Relaxed point defects in ZnSe2O5 (Pbcn)

Each is one defect in a periodic cell, named by the atoms that it adds and removes. Nearby atoms may have rearranged, and its site needn't be the most stable one. Unless it was free, the lattice is the bulk crystal's, which may come from another functional.

N in place of one O atom (NO79Se32Zn16, charge -1), loosely relaxed in r2SCAN:
128
Lattice="6.8009 -10.4354 0 6.8009 10.4354 0 6.8009 0 12.1125" pbc="T T T"
Se 4.291 -1.606 0.171
Se 11.098 -1.622 0.184
Se 5.91 3.601 0.173
Se 5.924 -6.796 0.278
O 4.422 -5.911 0.267
O 5.723 -0.685 0.269
O 12.532 -0.706 0.274
O 4.483 4.528 0.265
O 4.735 -3.024 0.941
O 11.524 -3.039 0.971
O 5.468 2.185 0.951
O 12.225 2.184 1.064
N 6.802 -5.848 1.51
Zn 10.18 -4.618 1.53
O 3.397 -0.719 1.514
O 10.204 -0.717 1.515
Zn 6.799 0.624 1.512
Zn 13.6 0.673 1.514
O 6.802 4.496 1.513
Zn 10.229 5.82 1.493
O 8.179 -8.255 1.957
O 8.866 -3.023 2.086
O 8.134 2.185 2.073
O 8.877 7.395 2.058
Se 7.681 -6.797 2.739
O 9.181 -5.912 2.754
O 7.878 -0.683 2.76
O 14.671 -0.708 2.754
O 9.125 4.527 2.759
Se 9.303 8.811 2.845
Se 9.309 -1.606 2.857
Se 7.697 3.602 2.852
Se 5.904 -3.603 3.2
Se 12.711 -3.594 3.21
Se 4.289 1.61 3.215
Se 11.123 1.64 3.176
O 11.289 -4.513 3.314
O 5.727 0.691 3.297
O 12.536 0.697 3.316
O 11.25 5.95 3.317
O 5.485 -2.181 3.998
O 12.279 -2.175 3.992
O 4.739 3.024 3.993
O 11.534 3.048 3.982
Zn 10.169 -5.867 4.533
O 6.81 -4.5 4.53
Zn 6.803 -0.62 4.543
Zn 13.613 -0.61 4.548
O 3.405 0.717 4.549
O 10.2 0.73 4.547
Zn 10.2 4.603 4.54
O 6.816 5.943 4.546
O 8.144 -2.184 5.108
O 14.945 -2.185 5.113
O 8.87 3.034 5.092
O 8.892 -7.407 5.199
O 9.125 -4.528 5.789
O 7.869 0.697 5.78
O 14.681 0.681 5.805
O 9.126 5.906 5.797
Se 9.322 -8.841 5.921
Se 7.694 -3.606 5.871
Se 14.497 -3.603 5.885
Se 9.315 1.61 5.862
Se 11.097 -1.623 6.229
Se 5.907 3.602 6.224
Se 12.72 3.596 6.214
Se 11.098 8.801 6.223
O 11.28 -5.908 6.316
O 5.727 -0.709 6.331
O 12.53 -0.705 6.333
O 11.284 4.516 6.32
O 11.534 -3.042 7.004
O 5.46 2.175 6.984
O 12.283 2.178 6.988
O 11.534 7.38 6.996
O 13.593 -5.95 7.576
Zn 10.205 -4.607 7.567
O 17.001 -0.752 7.566
O 10.202 -0.732 7.569
Zn 6.801 0.618 7.56
Zn 13.594 0.617 7.574
O 13.611 4.486 7.562
Zn 10.201 5.817 7.57
O 15.665 -3.056 8.142
O 8.87 -3.042 8.134
O 8.117 2.177 8.149
O 14.941 2.175 8.151
O 9.127 -5.909 8.818
O 7.871 -0.705 8.804
O 14.674 -0.709 8.808
O 9.12 4.511 8.819
Se 9.304 -1.621 8.908
Se 16.103 -1.634 8.911
Se 7.682 3.595 8.923
Se 14.498 3.603 8.912
Se 11.081 -8.843 9.218
Se 12.709 -3.604 9.271
O 5.722 0.68 9.333
Se 11.089 1.607 9.28
O 11.269 5.908 9.348
Se 12.701 6.832 9.258
O 11.276 -4.523 9.352
O 12.537 0.697 9.361
O 11.51 -7.409 9.939
O 12.263 -2.182 10.037
O 11.533 3.033 10.05
O 12.259 8.252 10.03
Zn 10.231 -5.867 10.604
O 13.595 -4.498 10.61
Zn 6.794 -0.608 10.594
Zn 13.608 -0.619 10.602
O 10.204 0.73 10.594
O 16.997 0.716 10.591
Zn 10.193 4.597 10.605
O 13.585 5.944 10.595
O 8.123 -2.176 11.149
O 14.924 -2.179 11.145
O 15.666 3.024 11.145
O 8.867 3.044 11.161
O 15.952 -4.486 11.826
O 7.869 0.694 11.825
O 14.679 0.692 11.844
O 15.911 5.919 11.827
Se 14.499 -3.601 11.942
Se 16.117 1.612 11.926
Se 14.491 6.841 11.933
Se 9.281 1.638 11.969

N in place of one O atom (NO79Se32Zn16, charge +1), loosely relaxed in r2SCAN:
128
Lattice="6.8009 -10.4354 0 6.8009 10.4354 0 6.8009 0 12.1125" pbc="T T T"
Se 6.05 -6.454 0.072
Se 4.301 -1.632 0.193
Se 11.063 -1.638 0.165
O 12.464 -0.651 0.235
Se 5.899 3.576 0.173
O 5.757 -0.75 0.299
O 4.468 4.507 0.266
O 4.441 -6.085 0.359
O 4.715 -3.088 0.922
O 11.57 -3.024 0.951
O 5.458 2.165 0.96
O 6.211 -8.022 1.138
O 6.839 -5.56 1.364
Zn 10.268 -4.606 1.492
O 10.165 -0.762 1.503
Zn 13.693 0.22 1.545
Zn 6.801 0.599 1.523
O 6.805 4.469 1.514
Zn 10.164 5.83 1.532
O 3.439 -0.775 1.583
N 7.5 -8.093 1.705
O 8.903 -3.097 2.118
O 8.138 2.155 2.079
O 8.865 7.377 2.124
O 9.202 -6.163 2.627
Se 7.588 -6.628 2.795
O 7.85 -0.762 2.751
Se 7.705 3.578 2.848
O 9.146 4.492 2.755
Se 9.302 -1.648 2.872
Se 9.385 8.748 2.926
O 7.975 9.723 2.878
Se 12.708 -3.651 3.243
Se 5.894 -3.561 3.207
Se 4.294 1.616 3.207
Se 11.151 1.568 3.167
O 11.254 -4.561 3.306
O 12.539 0.58 3.268
O 5.718 0.689 3.304
O 11.289 5.907 3.292
O 5.437 -2.165 4.004
O 12.276 -2.226 4.008
O 4.73 3.021 4.008
O 11.601 2.975 3.968
O 10.186 0.712 4.441
Zn 10.188 -5.866 4.541
O 6.814 -4.459 4.531
O 3.367 0.723 4.529
Zn 10.226 4.583 4.533
Zn 13.608 -0.665 4.605
Zn 6.803 -0.62 4.55
O 6.787 5.901 4.575
O 8.781 -7.407 4.978
O 8.144 -2.171 5.123
O 14.937 -2.211 5.131
O 8.899 3.037 5.096
Se 9.257 -8.784 5.832
O 9.13 -4.529 5.77
O 7.888 0.704 5.757
O 14.649 0.704 5.786
Se 9.325 1.607 5.846
O 9.129 5.892 5.797
Se 7.704 -3.596 5.887
Se 14.502 -3.626 5.915
Se 5.894 3.589 6.223
Se 12.703 3.589 6.235
Se 11.09 8.84 6.238
O 11.251 -5.94 6.333
Se 11.09 -1.632 6.256
O 5.73 -0.682 6.327
O 11.286 4.534 6.299
O 12.518 -0.703 6.356
O 11.535 -3.047 7.042
O 5.475 2.181 7.028
O 12.232 2.191 7.028
O 11.527 7.428 7.032
O 13.607 -5.932 7.536
O 16.992 -0.683 7.549
Zn 10.205 -4.611 7.574
O 10.201 -0.734 7.584
Zn 6.802 0.623 7.554
Zn 13.566 0.637 7.592
O 13.584 4.506 7.573
Zn 10.212 5.842 7.564
O 8.871 -3.043 8.139
O 15.669 -3.012 8.115
O 8.159 2.191 8.077
O 14.906 2.194 8.095
O 9.124 -5.923 8.796
O 7.864 -0.7 8.803
O 14.663 -0.674 8.799
O 9.112 4.538 8.818
Se 9.296 -1.621 8.917
Se 16.101 -1.587 8.887
Se 7.692 3.597 8.863
Se 14.479 3.606 8.892
Se 11.108 -8.788 9.276
Se 12.692 -3.575 9.279
Se 11.062 1.618 9.338
Se 12.695 6.838 9.252
O 11.278 -4.522 9.393
O 5.734 0.721 9.354
O 12.516 0.727 9.403
O 11.267 5.919 9.352
O 12.246 -2.147 10.029
O 11.555 -7.385 10.084
O 11.505 3.065 10.06
O 12.262 8.247 10.052
Zn 10.153 -5.863 10.589
Zn 6.777 -0.627 10.562
Zn 13.596 -0.589 10.593
O 17.012 0.737 10.607
Zn 10.174 4.602 10.599
O 13.604 5.918 10.587
O 13.587 -4.416 10.667
O 10.239 0.762 10.731
O 14.99 -2.107 11.112
O 8.112 -2.21 11.167
O 8.768 3.011 11.151
O 15.649 3.033 11.151
O 15.96 -4.459 11.835
O 15.942 5.884 11.841
O 7.892 0.571 11.86
O 14.679 0.697 11.853
Se 16.104 1.624 11.936
Se 14.489 6.793 11.922
Se 14.56 -3.483 11.953
Se 9.22 1.637 12.011

N in place of one O atom (NO79Se32Zn16, charge +3), loosely relaxed in r2SCAN:
128
Lattice="6.8009 -10.4354 0 6.8009 10.4354 0 6.8009 0 12.1125" pbc="T T T"
Se 11.097 -1.537 0.08
O 4.511 -5.865 0.22
Se 4.295 -1.625 0.198
O 12.504 -0.596 0.183
Se 5.887 3.577 0.225
O 5.747 -0.73 0.282
O 4.457 4.502 0.28
O 11.639 -2.938 0.835
O 12.194 2.159 0.815
O 4.71 -3.04 0.998
O 5.424 2.168 1.043
Zn 10.372 -4.388 1.292
O 3.398 -0.706 1.523
O 10.203 -0.7 1.461
Zn 13.572 0.539 1.476
Zn 6.822 0.553 1.495
O 6.771 4.485 1.536
Zn 10.148 5.888 1.559
O 8.924 -3.033 1.988
O 8.142 2.18 2.012
O 8.836 7.433 2.115
O 7.954 -8.287 2.304
N 7.87 -6.108 2.478
O 8.957 -5.676 2.642
O 7.88 -0.725 2.732
Se 9.333 -1.617 2.793
O 14.677 -0.65 2.785
Se 7.707 3.576 2.847
O 9.117 4.518 2.752
Se 9.308 8.848 2.871
Se 4.372 1.656 3.106
O 11.241 -4.532 3.182
Se 5.911 -3.642 3.198
Se 12.721 -3.632 3.174
O 12.471 0.668 3.236
Se 11.016 1.586 3.172
O 5.77 0.738 3.296
O 11.285 5.865 3.288
Se 7.368 -7.678 3.786
O 12.229 -2.221 3.927
O 11.5 3.011 3.931
O 4.728 3.095 3.867
O 5.495 -2.21 3.954
O 6.798 -4.537 4.547
Zn 6.853 -0.664 4.536
Zn 13.531 -0.713 4.504
O 10.184 0.711 4.506
Zn 10.186 4.597 4.548
O 6.723 5.91 4.526
Zn 10.393 -5.686 4.572
O 3.45 0.715 4.623
O 8.884 -7.427 4.749
O 8.177 -2.24 5.06
O 14.89 -2.197 5.077
O 8.869 3.029 5.084
O 9.119 -4.61 5.777
O 7.878 0.691 5.761
O 14.703 0.73 5.759
O 9.094 5.913 5.766
Se 9.369 -8.893 5.854
Se 7.709 -3.63 5.863
Se 14.469 -3.609 5.873
Se 9.298 1.619 5.876
Se 11.082 -1.606 6.21
Se 11.116 8.824 6.206
O 11.26 -5.979 6.34
O 5.761 -0.715 6.303
O 12.53 -0.682 6.291
Se 5.927 3.562 6.258
Se 12.638 3.632 6.361
O 11.212 4.541 6.373
O 11.517 -3.036 6.965
O 5.47 2.153 7.038
O 11.512 7.431 7.044
O 12.198 2.189 7.092
O 10.21 -0.718 7.548
O 16.977 -0.638 7.489
Zn 6.822 0.599 7.541
O 13.579 -5.956 7.573
Zn 10.194 -4.605 7.567
Zn 13.543 0.611 7.58
Zn 10.168 5.892 7.577
O 13.524 4.512 7.673
O 8.869 -3.034 8.101
O 15.633 -2.977 8.057
O 8.158 2.18 8.08
O 14.898 2.199 8.078
O 9.117 -5.939 8.831
Se 16.089 -1.569 8.84
O 7.896 -0.678 8.804
O 14.664 -0.645 8.797
O 9.142 4.528 8.776
Se 9.319 -1.621 8.881
Se 7.736 3.586 8.888
Se 14.49 3.564 8.955
Se 12.688 -3.598 9.223
O 11.255 -4.529 9.333
Se 11.084 1.616 9.309
Se 12.693 6.859 9.274
Se 11.154 -8.795 9.372
O 5.758 0.728 9.379
O 12.498 0.678 9.375
O 11.244 5.969 9.38
O 12.261 -2.198 10.029
O 11.565 3.036 10.049
O 12.287 8.297 10.035
O 11.642 -7.341 10.27
O 13.615 -4.513 10.529
Zn 10.082 -5.663 10.613
Zn 6.875 -0.621 10.591
Zn 13.576 -0.64 10.585
O 17.047 0.76 10.607
Zn 10.228 4.597 10.553
O 13.589 5.96 10.629
O 10.245 0.728 10.731
O 14.939 -2.19 11.112
O 8.894 3.043 11.103
O 8.143 -2.171 11.176
O 15.691 3.074 11.188
O 15.917 -4.552 11.801
O 14.658 0.733 11.81
Se 14.489 -3.615 11.864
O 7.85 0.755 11.86
O 15.893 5.934 11.908
Se 12.535 -6.963 11.99
Se 9.299 1.654 11.952
Se 16.065 1.66 11.99
Se 14.456 6.867 11.961

N in place of one O atom (NO79Se32Zn16, atomic moments summing to 0.8 μB), loosely relaxed in r2SCAN:
128
Lattice="6.8009 -10.4354 0 6.8009 10.4354 0 6.8009 0 12.1125" pbc="T T T"
Se 4.296 -1.62 0.176
Se 11.094 -1.62 0.174
Se 5.913 3.598 0.174
Se 5.872 -6.822 0.253
O 4.406 -5.935 0.292
O 5.731 -0.703 0.272
O 12.53 -0.704 0.268
O 4.484 4.526 0.264
O 4.729 -3.042 0.951
O 11.534 -3.038 0.952
O 12.242 2.144 0.965
O 5.47 2.182 0.954
N 6.798 -5.889 1.519
Zn 10.22 -4.596 1.512
O 3.405 -0.727 1.518
O 10.204 -0.726 1.512
Zn 6.8 0.615 1.512
Zn 13.602 0.598 1.515
O 6.802 4.492 1.515
Zn 10.186 5.838 1.517
O 8.156 -8.289 2.059
O 8.874 -3.037 2.076
O 8.134 2.182 2.072
O 8.87 7.398 2.077
O 9.196 -5.935 2.737
Se 7.73 -6.822 2.778
O 7.876 -0.698 2.757
O 14.68 -0.703 2.763
O 9.122 4.523 2.765
Se 9.309 -1.618 2.853
Se 7.692 3.596 2.856
Se 9.312 8.814 2.856
Se 5.908 -3.592 3.2
Se 12.717 -3.599 3.214
Se 4.304 1.621 3.21
Se 11.099 1.607 3.196
O 11.285 -4.517 3.308
O 5.732 0.693 3.299
O 12.531 0.688 3.301
O 11.281 5.912 3.295
O 5.472 -2.181 3.992
O 12.282 -2.18 3.99
O 4.745 3.033 3.995
O 11.533 3.034 3.96
Zn 10.202 -5.842 4.548
O 6.818 -4.497 4.523
Zn 6.808 -0.616 4.546
O 3.405 0.723 4.545
Zn 10.196 4.598 4.543
O 6.808 5.94 4.549
Zn 13.608 -0.618 4.55
O 10.205 0.718 4.55
O 8.866 -7.399 5.102
O 8.14 -2.184 5.1
O 14.944 -2.185 5.109
O 8.877 3.029 5.098
O 9.131 -4.524 5.784
O 7.877 0.697 5.786
O 14.678 0.695 5.784
O 9.128 5.907 5.795
Se 9.308 -8.816 5.878
Se 7.698 -3.605 5.87
Se 14.5 -3.601 5.888
Se 9.315 1.612 5.878
Se 11.102 -1.624 6.237
Se 5.914 3.599 6.241
Se 12.712 3.596 6.215
Se 11.099 8.817 6.231
O 11.281 -5.917 6.33
O 5.733 -0.702 6.33
O 12.535 -0.705 6.335
O 11.281 4.52 6.315
O 11.537 -3.042 7.017
O 5.471 2.179 7.014
O 12.274 2.179 6.994
O 11.532 7.397 7.008
O 13.598 -5.944 7.586
Zn 10.206 -4.604 7.569
O 10.206 -0.732 7.572
O 17.004 -0.724 7.567
Zn 6.803 0.616 7.569
Zn 13.598 0.617 7.569
O 13.609 4.49 7.552
Zn 10.205 5.829 7.569
O 8.869 -3.041 8.128
O 15.672 -3.037 8.13
O 8.13 2.18 8.145
O 14.932 2.18 8.125
O 9.129 -5.919 8.806
O 7.873 -0.702 8.808
O 14.675 -0.698 8.809
O 9.127 4.518 8.821
Se 9.304 -1.624 8.908
Se 16.108 -1.617 8.905
Se 7.694 3.597 8.923
Se 14.494 3.6 8.898
Se 11.104 -8.814 9.263
Se 12.704 -3.605 9.271
Se 11.097 1.614 9.265
Se 12.703 6.836 9.255
O 11.269 -4.521 9.363
O 5.731 0.696 9.358
O 12.534 0.699 9.359
O 11.272 5.912 9.351
O 11.542 -7.394 10.037
O 12.269 -2.181 10.04
O 11.531 3.035 10.042
O 12.266 8.253 10.033
Zn 10.192 -5.843 10.597
O 13.588 -4.496 10.619
Zn 6.804 -0.616 10.597
Zn 13.606 -0.616 10.598
O 10.205 0.723 10.598
O 17.009 0.725 10.602
Zn 10.2 4.601 10.602
O 13.596 5.943 10.593
O 14.939 -2.182 11.149
O 15.663 3.027 11.142
O 8.127 -2.18 11.154
O 8.872 3.035 11.176
O 7.878 0.69 11.843
O 14.678 0.692 11.842
O 15.915 5.917 11.839
O 15.921 -4.528 11.852
Se 14.496 -3.591 11.939
Se 9.308 1.613 11.948
Se 16.108 1.618 11.932
Se 14.487 6.838 11.931

N in place of one O atom (NO79Se32Zn16, charge +2, atomic moments summing to 0.8 μB), loosely relaxed in r2SCAN:
128
Lattice="6.8009 -10.4354 0 6.8009 10.4354 0 6.8009 0 12.1125" pbc="T T T"
Se 5.865 -6.828 0.17
Se 11.07 -1.664 0.228
Se 4.279 -1.641 0.168
O 12.464 -0.692 0.228
Se 5.902 3.544 0.178
O 4.458 -5.889 0.273
O 5.674 -0.676 0.275
O 4.466 4.48 0.255
O 12.201 2.181 0.916
O 4.726 -3.026 0.98
O 5.439 2.145 0.97
O 11.561 -3.052 1.058
Zn 13.531 0.638 1.414
Zn 10.163 -4.664 1.517
O 10.193 -0.755 1.541
O 3.305 -0.709 1.497
Zn 6.805 0.592 1.516
O 6.787 4.46 1.501
Zn 10.209 5.83 1.525
O 6.746 -5.965 1.558
O 8.087 -8.283 1.982
O 8.152 2.156 2.018
O 8.859 -3.083 2.102
O 8.857 7.349 2.063
O 14.445 -0.841 2.553
O 9.122 4.492 2.742
Se 7.653 -6.897 2.826
O 9.082 -5.964 2.756
O 7.84 -0.744 2.759
Se 7.701 3.557 2.821
Se 9.16 8.843 2.754
Se 9.269 -1.657 2.877
Se 12.671 -3.676 3.124
Se 10.984 1.68 3.107
O 12.419 0.746 3.177
Se 4.308 1.59 3.246
O 11.268 -4.591 3.265
Se 5.87 -3.577 3.266
O 5.779 0.733 3.321
O 11.243 5.929 3.335
O 11.474 3.045 3.933
O 4.7 3.076 3.9
O 12.257 -2.329 4.03
O 5.42 -2.162 4.045
Zn 13.191 -0.623 4.301
O 10.108 0.748 4.438
Zn 10.085 -5.843 4.531
Zn 10.196 4.589 4.533
O 6.838 5.797 4.489
O 6.768 -4.491 4.594
Zn 6.781 -0.612 4.572
O 3.607 0.8 4.748
O 8.094 -2.171 5.123
O 8.842 3.058 5.146
O 8.852 -7.446 5.174
O 14.964 -0.395 5.18
O 9.142 -4.491 5.776
O 7.883 0.708 5.831
Se 9.327 1.615 5.846
O 9.119 5.958 5.756
Se 7.69 -3.597 5.907
Se 14.315 -4.041 6.006
Se 5.927 3.681 6.049
Se 9.605 -8.665 6.057
N 14.901 0.484 6.093
O 12.422 -0.655 6.236
Se 12.707 3.598 6.249
O 11.244 -5.951 6.251
Se 11.037 -1.65 6.278
O 11.26 4.505 6.337
Se 11.106 8.853 6.291
O 5.705 -0.61 6.37
O 13.748 -5.389 6.992
O 11.586 -3.047 7.031
O 11.603 7.418 7
O 12.297 2.183 7.065
O 5.866 2.531 7.25
O 13.649 4.494 7.518
Zn 10.29 5.88 7.536
Zn 10.24 -4.612 7.557
O 10.231 -0.752 7.643
Zn 6.887 0.617 7.618
Zn 13.6 0.553 7.617
O 17.041 -0.752 7.687
O 15.696 -3.105 8.106
O 15.006 2.166 8.087
O 8.921 -3.08 8.169
O 8.375 2.061 8.357
O 9.155 -5.921 8.799
O 7.852 -0.778 8.812
O 14.643 -0.817 8.853
Se 14.544 3.573 8.867
O 9.198 4.502 8.88
Se 9.305 -1.657 8.96
Se 16.093 -1.704 8.95
Se 11.157 1.628 9.185
Se 7.951 3.421 9.195
Se 12.771 6.836 9.244
Se 11.143 -8.801 9.276
O 11.33 -4.593 9.334
Se 12.728 -3.626 9.314
O 11.351 5.885 9.286
O 5.791 0.734 9.366
O 12.556 0.678 9.36
O 11.547 3.02 10.012
O 12.247 8.212 10.04
O 11.528 -7.417 10.14
O 12.242 -2.234 10.12
O 10.157 0.72 10.549
O 16.978 0.693 10.506
Zn 10.184 -5.836 10.6
O 13.612 -4.541 10.639
Zn 6.732 -0.69 10.563
Zn 13.603 -0.664 10.635
Zn 10.347 4.728 10.59
O 13.611 5.915 10.582
O 8.778 3.072 10.942
O 15.646 3.008 11.13
O 8.104 -2.196 11.183
O 14.91 -2.221 11.229
O 7.831 0.701 11.736
O 14.675 0.657 11.826
Se 9.254 1.59 11.795
O 15.938 5.906 11.832
O 15.943 -4.548 11.861
Se 16.101 1.587 11.885
Se 14.494 6.801 11.94
Se 14.489 -3.647 11.99
